Relaxed surfaces of LiF (F-43m)

Miller indices refer to the conventional cell with roughly a = 4.2 Å. A slab's termination, or an adsorbate's site, needn't be the most stable one. Unless it was free, the lattice is the bulk crystal's, which may come from another functional.

A (110) slab (10 F and 10 Li atoms), relaxed in r2SCAN+rVV10:
20
Lattice="3.0225 0 0 0 4.2745 0 0 0 27.6615" pbc="T T F"
Li 0 0.124 7.146
F 1.511 1.02 7.06
Li 1.511 2.132 8.506
F 0 3.196 8.525
F 1.511 1.062 10.039
Li 0 4.264 10.05
Li 1.511 2.125 11.555
F 0 3.196 11.559
F 1.511 1.059 13.071
Li 0 4.262 13.075
Li 1.511 2.125 14.587
F 0 3.196 14.59
F 1.511 1.059 16.102
Li 0 4.262 16.107
Li 1.511 2.127 17.611
F 0 3.2 17.622
F 1.511 1.059 19.136
Li 0 4.27 19.156
Li 1.511 2.261 20.515
F 0 3.158 20.602
